Relaxed structures: P42/mnm SnO2(110) on Cmc21 Ag2GeS3(110)

2 cells of SnO2(110) on 1 of Ag2GeS3(110), with [001] along [001]; the film is strained by +1.5% and +0.3% in the plane and +0.1% along its normal. The learned potential PET-MAD placed the film on the substrate, for up to three pairs of terminations. DFT then relaxed up to 6 Å on each side of the interface, with the rest of the substrate held and the rest of the film rigid, and the same atoms of each slab alone.

The interface (16 Ag, 8 Ge, 48 O, 24 S and 24 Sn atoms), relaxed in r2SCAN+rVV10:
120
Lattice="6.4303 0 0 0 6.8199 0 0 0 57.6" pbc="T T F"
S 1.047 5.343 7.275
S 3.907 2.997 7.395
Ge 2.972 4.814 8.003
Ag 6.252 3.343 8.206
S 3.999 6.16 9.341
Ag 3.219 1.787 9.526
Ag 0.101 5.963 9.584
S 0.703 1.652 9.823
Ag 3.211 4.986 11.43
Ge 0.177 2.712 11.65
S 0.716 4.818 11.744
S 4.262 2.639 11.752
S 1.06 1.642 13.468
S 3.93 6.287 13.509
Ge 3.397 1.574 13.582
Ag 6.422 6.16 13.809
S 3.93 2.637 15.402
Ag 3.207 5.096 15.589
Ag 6.422 2.433 15.657
S 0.715 4.892 15.844
Ag 3.207 1.369 17.438
S 0.715 1.242 17.737
Ge 0.181 5.955 17.664
S 4.275 5.887 17.778
S 3.93 2.7 19.514
S 1.06 4.874 19.474
Ge 3.397 4.806 19.588
Ag 6.422 2.572 19.814
S 3.93 5.869 21.407
Ag 3.207 1.508 21.595
Ag 6.422 5.666 21.662
S 0.715 1.305 21.849
Ag 3.207 4.602 23.443
Ge 0.181 2.368 23.669
S 0.715 4.475 23.742
S 4.275 2.3 23.783
S 1.069 1.296 25.499
S 3.938 5.943 25.532
Ge 3.399 1.223 25.599
Ag 0.004 5.836 25.829
S 4.026 2.411 27.31
Ag 3.069 4.79 27.61
S 0.634 4.215 27.657
Ag 0.002 1.709 27.986
Ge 0.01 5.168 29.488
S 4.284 5.857 29.545
Ag 3.911 1.472 29.648
S 1.089 0.283 29.743
O 0.497 3.933 30.812
O 3.84 3.364 30.938
Sn 3.897 0.179 32.224
O 5.513 1.518 32.208
Sn 2.264 3.623 32.17
Sn 5.413 3.603 32.232
Sn 0.683 0.213 32.255
O 2.27 1.53 32.267
O 2.292 5.694 32.258
O 5.503 5.706 32.341
O 0.657 3.571 33.457
O 3.843 3.645 33.544
O 0.672 0.221 34.286
O 3.88 0.224 34.272
Sn 2.275 0.214 35.578
Sn 5.488 0.209 35.573
O 2.268 2.299 35.578
O 5.487 2.299 35.557
Sn 0.665 3.615 35.553
Sn 3.875 3.625 35.577
O 2.26 4.947 35.566
O 5.495 4.942 35.56
O 0.665 0.211 36.864
O 3.88 0.211 36.864
O 0.665 3.619 37.622
O 3.88 3.619 37.622
Sn 0.665 0.21 38.924
Sn 3.88 0.21 38.924
O 2.272 1.527 38.925
O 5.487 1.527 38.925
Sn 2.272 3.62 38.924
Sn 5.488 3.62 38.924
O 2.272 5.713 38.923
O 5.487 5.713 38.923
O 0.665 3.621 40.226
O 3.88 3.621 40.226
O 0.665 0.209 40.984
O 3.88 0.209 40.984
Sn 2.272 0.21 42.285
Sn 5.488 0.21 42.285
O 2.272 2.303 42.284
O 5.487 2.303 42.284
Sn 0.665 3.62 42.285
Sn 3.88 3.62 42.285
O 2.272 4.937 42.287
O 5.487 4.937 42.287
O 0.665 0.211 43.587
O 3.88 0.211 43.587
O 0.665 3.619 44.345
O 3.88 3.619 44.345
O 2.272 1.542 45.634
O 5.487 1.542 45.634
Sn 2.272 3.617 45.597
Sn 5.487 3.617 45.597
O 2.272 5.693 45.632
O 5.487 5.693 45.632
Sn 0.664 0.207 45.68
Sn 3.879 0.207 45.68
O 0.664 3.618 46.913
O 3.88 3.618 46.913
O 0.666 0.206 47.726
O 3.881 0.206 47.726
Sn 0.663 3.615 48.91
Sn 3.879 3.615 48.91
Sn 2.271 0.206 49.164
Sn 5.487 0.206 49.164
O 2.272 2.356 49.162
O 5.487 2.356 49.162
O 2.271 4.874 49.165
O 5.487 4.874 49.165
O 0.663 0.21 50.327
O 3.878 0.21 50.327

The strained slab of P42/mnm SnO2(110) alone (48 O and 24 Sn atoms), relaxed in r2SCAN+rVV10:
72
Lattice="6.4303 0 0 0 6.8199 0 0 0 33.6" pbc="T T F"
O 0.67 3.608 7.079
O 3.886 3.608 7.08
Sn 2.278 3.608 8.24
Sn 5.493 3.608 8.24
O 2.279 1.459 8.259
O 5.494 1.459 8.259
O 2.279 5.756 8.26
O 5.494 5.756 8.26
Sn 0.671 0.198 8.501
Sn 3.886 0.198 8.501
O 0.671 3.609 9.685
O 3.886 3.609 9.684
O 0.671 0.198 10.489
O 3.886 0.198 10.489
Sn 0.671 3.609 11.722
Sn 3.886 3.609 11.722
Sn 2.279 0.199 11.808
Sn 5.494 0.199 11.808
O 2.279 2.272 11.772
O 5.494 2.272 11.773
O 2.279 4.946 11.772
O 5.494 4.946 11.773
O 0.671 0.201 13.06
O 3.887 0.201 13.06
O 0.671 3.609 13.818
O 3.887 3.609 13.818
Sn 0.671 0.2 15.12
Sn 3.886 0.2 15.12
O 2.279 1.517 15.121
O 5.494 1.517 15.121
Sn 2.279 3.61 15.12
Sn 5.494 3.61 15.12
O 2.278 5.703 15.119
O 5.494 5.703 15.119
O 0.671 3.611 16.422
O 3.887 3.611 16.422
O 0.671 0.199 17.18
O 3.887 0.199 17.18
Sn 2.279 0.2 18.482
Sn 5.494 0.2 18.482
O 2.278 2.293 18.481
O 5.494 2.293 18.481
Sn 0.671 3.61 18.482
Sn 3.886 3.61 18.482
O 2.279 4.927 18.483
O 5.494 4.927 18.483
O 0.671 0.201 19.784
O 3.887 0.201 19.784
O 0.671 3.609 20.541
O 3.887 3.609 20.541
O 2.278 1.532 21.83
O 5.494 1.532 21.83
Sn 2.279 3.607 21.794
Sn 5.494 3.607 21.794
O 2.278 5.683 21.828
O 5.493 5.683 21.828
Sn 0.671 0.198 21.876
Sn 3.886 0.198 21.876
O 0.671 3.608 23.11
O 3.886 3.608 23.11
O 0.672 0.197 23.922
O 3.888 0.197 23.922
Sn 0.67 3.605 25.107
Sn 3.885 3.605 25.107
Sn 2.278 0.196 25.361
Sn 5.493 0.196 25.361
O 2.279 2.346 25.359
O 5.494 2.346 25.359
O 2.278 4.864 25.361
O 5.493 4.864 25.361
O 0.67 0.2 26.523
O 3.885 0.2 26.523
